Relaxed point defects in InGaP2 (I-42d)

Each is one defect in a periodic cell, named by the atoms that it adds and removes. Nearby atoms may have rearranged, and its site needn't be the most stable one. Unless it was free, the lattice is the bulk crystal's, which may come from another functional.

One interstitial Ga atom (Ga13In12P24, charge +3), relaxed in r2SCAN:
49
Lattice="2.8449 -8.5348 -5.6392 2.8449 8.5348 -5.6392 8.5348 -2.8449 5.6392" pbc="T T T"
In 5.711 -2.819 -8.419
Ga 8.531 0.012 -8.437
P 4.322 1.266 -7.073
P 4.299 -4.385 -7.012
P 7.132 -1.253 -7.03
In 8.556 -2.825 -5.656
Ga 5.711 0.002 -5.655
In 2.869 -8.504 -5.595
Ga 5.68 -5.665 -5.609
In 2.853 -2.851 -5.61
In 3.066 2.853 -5.611
P 10.16 -1.443 -4.252
P 6.94 1.464 -4.259
P 4.456 -7.102 -4.214
P 6.985 -4.23 -4.241
P 12.697 -4.228 -4.174
P 4.428 -1.391 -4.241
P 4.47 4.329 -4.178
In 8.558 0.017 -3.035
Ga 5.65 -2.855 -2.878
In 2.901 -5.673 -2.82
Ga 11.398 -2.822 -2.804
In 2.915 -0.043 -2.751
Ga 5.731 2.872 -2.814
In 8.454 -5.627 -2.75
P 9.962 -9.818 -1.372
P 7.135 -7.284 -1.401
P 4.299 -4.08 -1.396
P 10.001 -4.127 -1.414
P 1.403 -1.563 -1.39
P 7.146 -1.53 -1.352
P 4.25 1.646 -1.427
P 7.129 4.134 -1.406
P 9.959 1.552 -1.348
Ga 8.548 0.021 -0.086
Ga 8.565 -8.526 0.003
In 5.708 -5.691 -0.028
Ga 8.535 -2.982 0.015
Ga 2.868 -2.824 -0.006
In 5.508 0.019 0.035
Ga 8.575 3 0.028
P 9.829 -7.129 1.425
P 7.239 -4.3 1.441
P 9.783 -1.388 1.403
P 7.309 1.415 1.413
P 4.093 -1.443 1.468
Ga 8.613 -5.666 2.765
In 5.713 -2.831 2.841
Ga 8.549 0.008 2.968

One interstitial In atom (Ga12In13P24, charge +3), loosely relaxed in r2SCAN:
49
Lattice="2.8449 -8.5348 -5.6392 2.8449 8.5348 -5.6392 8.5348 -2.8449 5.6392" pbc="T T T"
In 5.714 -2.814 -8.417
Ga 8.527 0.012 -8.437
P 4.313 1.263 -7.075
P 4.312 -4.385 -7.012
P 7.127 -1.247 -7.028
In 8.545 -2.823 -5.656
Ga 5.702 0.003 -5.657
In 2.877 -8.504 -5.601
Ga 5.684 -5.68 -5.615
In 2.855 -2.853 -5.63
In 3.094 2.858 -5.598
P 6.979 -4.245 -4.253
P 4.425 -1.405 -4.255
P 10.16 -1.446 -4.264
P 6.919 1.475 -4.266
P 4.455 -7.103 -4.215
P 12.706 -4.215 -4.167
P 4.481 4.333 -4.161
In 8.549 0.024 -3.085
Ga 5.619 -2.895 -2.915
In 2.889 -5.684 -2.825
Ga 11.39 -2.821 -2.805
Ga 5.732 2.872 -2.795
In 8.428 -5.608 -2.726
In 2.955 -0.07 -2.727
P 9.959 -9.819 -1.365
P 7.118 -7.278 -1.393
P 4.284 -4.096 -1.405
P 9.996 -4.123 -1.412
P 1.425 -1.565 -1.38
P 7.083 -1.588 -1.41
P 4.262 1.638 -1.417
P 10.016 1.626 -1.394
P 7.127 4.148 -1.402
In 8.559 0.015 -0.11
Ga 8.557 -8.52 -0.002
In 5.695 -5.687 -0.023
Ga 8.53 -2.992 0.014
Ga 2.872 -2.835 -0.001
Ga 8.574 3.031 0.037
In 5.499 0.024 0.056
P 9.84 -7.129 1.406
P 7.24 -4.3 1.44
P 4.089 -1.448 1.474
P 9.833 -1.444 1.48
P 7.275 1.477 1.485
Ga 8.659 -5.64 2.738
In 5.717 -2.83 2.843
Ga 8.553 0.009 2.99

One interstitial In atom (Ga12In13P24, charge +1), relaxed in r2SCAN:
49
Lattice="2.8449 -8.5348 -5.6392 2.8449 8.5348 -5.6392 8.5348 -2.8449 5.6392" pbc="T T T"
In 5.879 -2.633 -8.17
P 4.497 1.092 -7.216
P 4.239 -4.424 -7.032
P 7.33 -1.123 -6.877
In 3.048 2.604 -5.937
Ga 5.706 -5.69 -5.656
Ga 5.656 5.692 -5.665
Ga 5.761 0.006 -5.559
Ga 11.34 0.005 -5.585
In 2.862 8.484 -5.601
In 8.587 -2.839 -5.529
P 4.458 -7.122 -4.263
P 4.358 4.271 -4.263
P 6.941 -4.256 -4.219
P 12.658 -4.32 -4.208
P 4.423 -1.412 -4.233
P 6.964 1.477 -4.189
P 10.129 -1.41 -4.137
In 2.92 -5.661 -2.895
Ga 5.613 2.858 -2.866
Ga 5.762 -8.48 -2.838
In 8.523 -5.658 -2.803
Ga 11.396 -2.894 -2.827
Ga 5.67 -2.835 -2.814
In 2.831 -0.001 -2.831
In 8.497 -0.003 -2.795
P 6.98 4.207 -1.507
P 7.141 -7.242 -1.392
P 4.256 -4.11 -1.408
P 9.964 -4.102 -1.403
P 1.403 -1.575 -1.437
P 7.09 -1.582 -1.404
P 4.249 1.586 -1.439
P 9.954 1.566 -1.426
P 9.84 -9.918 -1.292
Ga 8.381 2.967 -0.149
In 5.684 -5.682 -0.008
In 11.365 -5.677 0.018
Ga 8.516 -2.854 -0.015
In 5.654 0.001 -0.039
P 9.801 -7.108 1.42
P 7.248 -4.259 1.404
P 4.088 -1.409 1.377
P 9.809 -1.424 1.369
P 7.203 1.429 1.4
In 10.039 1.394 1.399
Ga 8.515 -5.686 2.796
In 5.649 -2.835 2.76
Ga 8.355 -0.15 2.939

One interstitial In atom (Ga12In13P24, charge +2, atomic moments summing to 0.6 μB), relaxed in r2SCAN:
49
Lattice="2.8449 -8.5348 -5.6392 2.8449 8.5348 -5.6392 8.5348 -2.8449 5.6392" pbc="T T T"
In 5.879 -2.64 -8.184
P 4.462 1.115 -7.202
P 4.247 -4.416 -7.035
P 7.307 -1.131 -6.9
In 3.037 2.616 -5.918
Ga 5.711 -5.699 -5.652
Ga 5.748 0.007 -5.561
Ga 11.347 0.018 -5.596
In 2.879 8.49 -5.615
In 8.577 -2.846 -5.533
P 4.445 -7.115 -4.257
P 4.352 4.27 -4.258
P 6.937 -4.259 -4.221
P 12.65 -4.319 -4.228
P 4.423 -1.414 -4.234
P 10.133 -1.41 -4.163
P 6.972 1.47 -4.201
In 2.914 -5.653 -2.884
Ga 5.623 2.837 -2.854
Ga 5.759 -8.474 -2.846
In 8.517 -5.649 -2.792
Ga 11.375 -2.892 -2.827
Ga 5.663 -2.841 -2.813
In 2.852 0.004 -2.824
In 8.493 -0.019 -2.805
P 6.998 4.196 -1.501
P 7.138 -7.242 -1.396
P 4.256 -4.112 -1.399
P 9.96 -4.098 -1.399
P 1.418 -1.568 -1.439
P 7.09 -1.586 -1.411
P 4.258 1.581 -1.423
P 9.957 1.562 -1.428
P 9.853 -9.909 -1.301
Ga 8.374 2.947 -0.151
In 5.694 -5.676 -0.008
In 11.356 -5.664 0.02
Ga 2.817 -2.834 -0.032
Ga 8.507 -2.849 -0.021
In 5.655 -0.023 -0.04
P 9.806 -7.11 1.418
P 7.262 -4.262 1.409
P 4.087 -1.417 1.39
P 9.801 -1.416 1.387
P 7.203 1.421 1.406
In 10.031 1.399 1.408
Ga 8.542 -5.676 2.8
In 5.663 -2.84 2.759
Ga 8.359 -0.142 2.947

P in place of one Ga atom (Ga11In12P25, charge +2), relaxed in r2SCAN:
48
Lattice="2.8449 -8.5348 -5.6392 2.8449 8.5348 -5.6392 8.5348 -2.8449 5.6392" pbc="T T T"
In 5.643 -2.854 -8.454
P 4.265 -4.44 -7.049
P 7.046 -1.206 -6.956
P 4.355 1.208 -6.969
Ga 5.688 -5.689 -5.641
In 8.576 -2.88 -5.582
P 5.692 0.001 -5.641
P 12.667 -4.277 -4.255
P 4.484 -1.337 -4.313
P 6.9 1.354 -4.316
P 4.417 -7.113 -4.237
P 6.965 -4.28 -4.225
P 10.163 -1.431 -4.199
P 4.412 4.292 -4.226
Ga 5.691 -8.474 -2.807
In 2.902 -5.673 -2.825
In 8.543 -5.706 -2.822
Ga 11.395 -2.927 -2.808
Ga 5.751 -2.828 -2.835
In 8.543 -0.051 -2.814
In 2.824 0.049 -2.82
Ga 5.627 2.834 -2.823
In 8.528 5.694 -2.818
P 9.959 -9.813 -1.414
P 7.13 -7.272 -1.391
P 4.267 -4.059 -1.432
P 9.942 -4.127 -1.398
P 1.431 -1.58 -1.445
P 7.098 -1.564 -1.39
P 4.259 1.564 -1.396
P 9.954 1.565 -1.44
P 7.109 4.089 -1.442
In 5.7 -5.664 -0.071
Ga 8.57 -8.543 0.003
In 11.374 -5.711 -0.038
Ga 8.514 -2.862 0
Ga 2.836 -2.821 -0.008
In 0.015 -0.001 -0.026
In 5.663 -0.006 0.039
In 11.351 0.012 0.049
Ga 8.526 2.82 -0.009
P 9.826 -7.119 1.433
P 7.235 -4.281 1.41
P 9.776 -1.428 1.405
P 7.26 1.416 1.408
P 4.071 -1.425 1.451
Ga 8.531 -5.692 2.8
Ga 8.516 -0.003 2.817

P in place of one Ga atom (Ga11In12P25, charge +1, atomic moments summing to 0.5 μB), loosely relaxed in r2SCAN:
48
Lattice="2.8449 -8.5348 -5.6392 2.8449 8.5348 -5.6392 8.5348 -2.8449 5.6392" pbc="T T T"
In 5.681 -2.837 -8.433
P 4.276 -4.432 -7.04
P 7.136 -1.27 -6.979
P 4.272 1.302 -6.995
In 2.86 -2.842 -5.661
P 5.67 -0.019 -5.662
Ga 5.686 -5.698 -5.624
In 8.586 -2.895 -5.624
P 6.889 1.348 -4.3
P 4.412 -7.121 -4.216
P 6.974 -4.278 -4.227
P 12.657 -4.272 -4.227
P 4.47 -1.373 -4.244
P 10.14 -1.433 -4.227
P 4.407 4.287 -4.232
Ga 5.701 -8.517 -2.809
In 2.859 -5.672 -2.821
In 8.549 -5.696 -2.813
Ga 11.395 -2.866 -2.803
Ga 5.737 -2.848 -2.82
In 2.83 0.034 -2.814
In 8.533 -0.045 -2.835
Ga 5.636 2.828 -2.836
P 9.958 -9.813 -1.409
P 7.127 -7.271 -1.403
P 4.262 -4.086 -1.423
P 9.959 -4.111 -1.4
P 1.42 -1.578 -1.43
P 7.11 -1.572 -1.397
P 4.261 1.569 -1.394
P 9.928 1.581 -1.446
P 7.123 4.073 -1.447
Ga 8.555 -8.539 -0.002
In 5.678 -5.695 -0.05
Ga 8.525 -2.857 0.003
Ga 2.839 -2.83 -0.008
In 0.004 -0.005 -0.004
In 5.683 -0.003 0.02
In 11.333 0.041 0.015
Ga 8.528 2.829 -0.006
P 9.82 -7.102 1.41
P 7.239 -4.283 1.398
P 4.1 -1.424 1.423
P 9.788 -1.42 1.409
P 7.266 1.417 1.415
Ga 8.527 -5.69 2.802
In 5.688 -2.846 2.816
Ga 8.529 -0.002 2.828

P in place of one In atom (Ga12In11P25, charge +2), relaxed in r2SCAN:
48
Lattice="2.8449 -8.5348 -5.6392 2.8449 8.5348 -5.6392 8.5348 -2.8449 5.6392" pbc="T T T"
In 5.746 -2.811 -8.478
Ga 8.497 -0.079 -8.468
In 5.619 2.843 -8.479
P 4.267 -4.369 -7.084
P 7.088 -1.274 -7.002
P 4.268 1.272 -7.038
Ga 5.661 -5.697 -5.727
In 8.517 2.841 -5.659
P 2.853 -8.523 -5.639
In 8.484 -2.902 -5.62
Ga 5.659 0.005 -5.605
Ga 11.347 -0.021 -5.58
In 2.859 2.86 -5.644
Ga 5.692 5.714 -5.573
P 4.248 -7.247 -4.382
P 12.83 -4.1 -4.383
P 6.88 -4.327 -4.209
P 4.368 -1.422 -4.205
P 10.062 -1.444 -4.233
P 6.958 1.426 -4.234
P 4.425 4.267 -4.221
Ga 11.412 -2.775 -2.856
In 8.531 -5.695 -2.832
Ga 5.655 -2.841 -2.821
In 8.51 0.001 -2.825
In 2.837 0.057 -2.807
Ga 5.707 2.84 -2.825
Ga 11.305 2.888 -2.812
In 8.567 5.629 -2.794
P 7.107 -7.294 -1.454
P 9.993 -4.113 -1.481
P 4.21 -4.099 -1.439
P 7.104 -1.583 -1.428
P 4.291 1.576 -1.404
P 9.96 1.563 -1.421
P 7.108 4.102 -1.389
P 10.118 -9.959 -1.255
P 1.272 -1.391 -1.262
Ga 8.566 -2.834 -0.062
In 11.362 -5.67 -0.016
In 5.746 0.022 0.002
Ga 8.581 2.852 -0.041
P 9.781 -7.063 1.417
P 7.274 -4.25 1.356
P 4.181 -1.412 1.442
P 9.82 -1.425 1.378
P 7.322 1.437 1.447
Ga 8.615 -0.026 2.823

P in place of one In atom (Ga12In11P25, charge +1, atomic moments summing to 0.5 μB), loosely relaxed in r2SCAN:
48
Lattice="2.8449 -8.5348 -5.6392 2.8449 8.5348 -5.6392 8.5348 -2.8449 5.6392" pbc="T T T"
In 5.744 -2.811 -8.49
Ga 8.488 -0.06 -8.495
In 5.625 2.82 -8.507
P 4.265 -4.375 -7.09
P 7.096 -1.268 -7.018
P 4.262 1.275 -7.034
Ga 5.637 -5.722 -5.718
In 8.498 -2.885 -5.628
Ga 5.669 0.006 -5.613
Ga 11.304 0.045 -5.628
In 2.845 2.845 -5.614
Ga 5.744 5.652 -5.608
P 4.237 -7.274 -4.393
P 12.827 -4.108 -4.362
P 6.889 -4.323 -4.238
P 4.38 -1.421 -4.212
P 10.07 -1.418 -4.239
P 6.96 1.425 -4.222
P 4.441 4.255 -4.219
Ga 11.416 -2.781 -2.866
In 8.529 -5.683 -2.837
Ga 5.669 -2.854 -2.831
In 2.824 0.008 -2.781
In 8.517 0 -2.809
Ga 5.705 2.837 -2.808
Ga 11.368 2.886 -2.775
P 7.063 -7.251 -1.47
P 4.249 -4.152 -1.456
P 9.987 -4.101 -1.471
P 7.103 -1.59 -1.417
P 4.28 1.564 -1.403
P 9.97 1.564 -1.408
P 7.121 4.119 -1.398
P 9.997 -9.808 -1.264
P 1.396 -1.521 -1.245
In 5.681 -5.686 -0.003
In 11.365 -5.674 -0.018
Ga 8.554 -2.843 -0.028
In 5.734 0.018 0.01
Ga 8.594 2.879 -0.034
P 9.773 -7.065 1.41
P 7.279 -4.256 1.407
P 4.169 -1.428 1.43
P 9.797 -1.429 1.423
P 7.318 1.459 1.426
Ga 8.546 -0.009 2.844
In 5.738 -2.843 2.871
P 8.539 -2.854 5.568

Ga in place of one P atom (Ga13In12P23, charge -2), relaxed in r2SCAN:
48
Lattice="2.8449 -8.5348 -5.6392 2.8449 8.5348 -5.6392 8.5348 -2.8449 5.6392" pbc="T T T"
In 5.681 -2.796 -8.493
P 4.275 -4.376 -7.1
P 7.129 -1.296 -7.025
P 4.25 1.275 -7.028
Ga 5.67 -5.685 -5.667
Ga 5.689 -0.011 -5.654
In 2.877 -8.489 -5.588
In 2.847 -2.862 -5.63
In 8.554 -2.842 -5.612
P 12.606 -4.269 -4.27
P 6.984 1.428 -4.261
Ga 4.487 -7.108 -4.224
P 6.983 -4.251 -4.241
P 4.415 -1.417 -4.222
P 10.138 -1.415 -4.22
P 4.416 4.281 -4.247
In 2.888 -5.722 -2.863
Ga 5.709 2.844 -2.86
Ga 5.697 -8.529 -2.811
In 8.499 -5.706 -2.812
Ga 5.69 -2.862 -2.822
Ga 11.387 -2.859 -2.807
In 2.828 0.001 -2.798
In 8.538 0 -2.832
P 4.288 1.61 -1.458
P 9.942 -9.814 -1.429
P 7.146 -7.303 -1.371
P 4.251 -4.09 -1.396
P 9.945 -4.123 -1.404
P 1.39 -1.589 -1.428
P 7.103 -1.562 -1.413
P 9.948 1.577 -1.411
P 7.113 4.117 -1.426
In 5.703 -5.685 -0.051
Ga 8.585 -8.524 0.015
Ga 2.846 -2.818 -0.014
Ga 8.528 -2.839 -0.005
In 5.634 -0.003 -0.003
In 11.371 -0.007 0.007
Ga 8.501 2.83 -0.003
P 9.807 -7.101 1.439
P 7.263 -4.274 1.394
P 4.122 -1.455 1.432
P 9.783 -1.412 1.419
P 7.227 1.411 1.398
Ga 8.536 -5.694 2.797
In 5.704 -2.849 2.801
Ga 8.507 0.014 2.829

Ga in place of one P atom (Ga13In12P23, charge -1, atomic moments summing to 0.6 μB), relaxed in r2SCAN:
48
Lattice="2.8449 -8.5348 -5.6392 2.8449 8.5348 -5.6392 8.5348 -2.8449 5.6392" pbc="T T T"
In 5.684 -2.804 -8.502
In 5.704 2.786 -8.406
Ga 8.527 0.031 -8.343
P 4.283 -4.382 -7.102
P 7.114 -1.303 -7.01
P 4.24 1.237 -7.013
Ga 5.715 -5.673 -5.696
In 2.861 -2.862 -5.642
In 8.568 -2.846 -5.613
In 14.196 -2.802 -5.617
Ga 5.685 -0.025 -5.624
Ga 4.504 -7.131 -4.29
P 12.603 -4.278 -4.27
P 6.982 1.423 -4.256
P 4.417 4.279 -4.256
P 6.99 -4.25 -4.244
P 4.405 -1.425 -4.211
P 10.137 -1.419 -4.214
Ga 5.712 2.853 -2.87
In 8.515 -5.701 -2.823
Ga 5.695 -2.862 -2.833
Ga 11.378 -2.878 -2.813
In 2.824 0.008 -2.806
In 8.533 -0.006 -2.826
P 9.927 -9.797 -1.454
P 4.299 1.609 -1.476
P 7.166 -7.279 -1.351
P 4.276 -4.105 -1.395
P 9.945 -4.13 -1.399
P 1.388 -1.575 -1.423
P 7.098 -1.573 -1.411
P 9.949 1.574 -1.421
P 7.112 4.128 -1.442
Ga 8.587 -8.541 0.026
In 5.715 -5.686 -0.013
Ga 2.827 -2.823 -0.024
Ga 8.53 -2.841 -0.006
In 5.649 0.012 -0.018
In 11.365 0.001 0.004
Ga 8.503 2.836 -0.021
P 9.844 -7.127 1.435
P 7.27 -4.265 1.408
P 4.067 -1.389 1.406
P 9.786 -1.41 1.411
P 7.234 1.42 1.386
Ga 8.548 -5.702 2.81
In 5.676 -2.822 2.787
Ga 8.515 0.022 2.816

In in place of one P atom (Ga12In13P23, charge -2), loosely relaxed in r2SCAN:
48
Lattice="2.8449 -8.5348 -5.6392 2.8449 8.5348 -5.6392 8.5348 -2.8449 5.6392" pbc="T T T"
In 5.689 -2.773 -8.519
Ga 8.608 -0.069 -8.362
In 5.654 2.881 -8.412
P 4.277 -4.343 -7.132
P 7.131 -1.328 -6.992
P 4.226 1.266 -6.996
Ga 5.745 -5.603 -5.754
In 2.854 -2.857 -5.629
In 8.583 -2.847 -5.589
Ga 5.694 -0.013 -5.647
P 12.573 -4.283 -4.279
P 7.002 1.424 -4.273
P 4.415 4.28 -4.253
In 4.496 -7.103 -4.223
P 7.004 -4.238 -4.23
P 4.414 -1.413 -4.218
P 10.156 -1.408 -4.208
Ga 5.73 2.846 -2.885
In 8.498 -5.718 -2.806
Ga 5.688 -2.856 -2.823
Ga 11.384 -2.863 -2.801
In 2.822 0.005 -2.798
In 8.543 0 -2.83
P 9.918 -9.807 -1.462
P 1.386 -1.606 -1.45
P 4.316 1.614 -1.491
P 4.258 -4.066 -1.372
P 9.941 -4.126 -1.404
P 7.101 -1.559 -1.414
P 9.944 1.578 -1.409
P 7.114 4.114 -1.431
P 7.176 -7.314 -1.339
In 5.709 -5.688 -0.061
Ga 8.614 -8.531 0.035
Ga 2.837 -2.807 -0.006
Ga 8.527 -2.837 -0.009
In 5.621 -0.008 -0.002
In 11.352 -0.005 0.023
Ga 8.478 2.813 -0.006
In 11.327 5.675 -0.028
P 9.801 -7.08 1.441
P 7.263 -4.274 1.381
P 4.13 -1.473 1.439
P 9.771 -1.414 1.427
P 7.21 1.4 1.395
Ga 8.518 -5.694 2.785
In 5.704 -2.868 2.787
Ga 8.503 0.019 2.825

In in place of one P atom (Ga12In13P23, charge -1, atomic moments summing to 0.6 μB), loosely relaxed in r2SCAN:
48
Lattice="2.8449 -8.5348 -5.6392 2.8449 8.5348 -5.6392 8.5348 -2.8449 5.6392" pbc="T T T"
In 5.688 -2.784 -8.53
In 5.646 2.855 -8.312
Ga 8.598 -0.05 -8.243
P 4.281 -4.35 -7.135
P 7.11 -1.336 -6.977
P 4.217 1.233 -6.985
Ga 5.778 -5.591 -5.778
In 2.867 -2.855 -5.642
In 8.597 -2.852 -5.591
Ga 5.685 -0.024 -5.619
In 4.506 -7.128 -4.277
P 12.568 -4.293 -4.28
P 6.998 1.419 -4.27
P 4.415 4.279 -4.262
P 7.009 -4.238 -4.237
P 4.406 -1.423 -4.208
P 10.154 -1.41 -4.206
Ga 5.731 2.853 -2.895
In 8.515 -5.71 -2.822
Ga 5.695 -2.857 -2.833
Ga 11.376 -2.879 -2.809
In 2.82 0.012 -2.807
In 8.536 -0.008 -2.826
P 9.909 -9.796 -1.48
P 1.383 -1.595 -1.453
P 4.323 1.616 -1.507
P 7.112 4.126 -1.45
P 4.283 -4.074 -1.363
P 9.943 -4.132 -1.4
P 7.097 -1.571 -1.411
P 9.944 1.573 -1.421
P 7.199 -7.284 -1.317
In 11.278 5.661 -0.055
Ga 8.622 -8.548 0.045
In 5.721 -5.685 -0.021
Ga 2.813 -2.808 -0.017
Ga 8.528 -2.841 -0.009
In 5.636 0.008 -0.022
In 11.346 0.002 0.019
Ga 8.482 2.821 -0.028
P 9.848 -7.113 1.442
P 7.27 -4.266 1.4
P 4.064 -1.394 1.413
P 9.775 -1.413 1.418
P 7.219 1.408 1.38
Ga 8.533 -5.71 2.794
In 5.673 -2.832 2.769
Ga 8.509 0.024 2.812
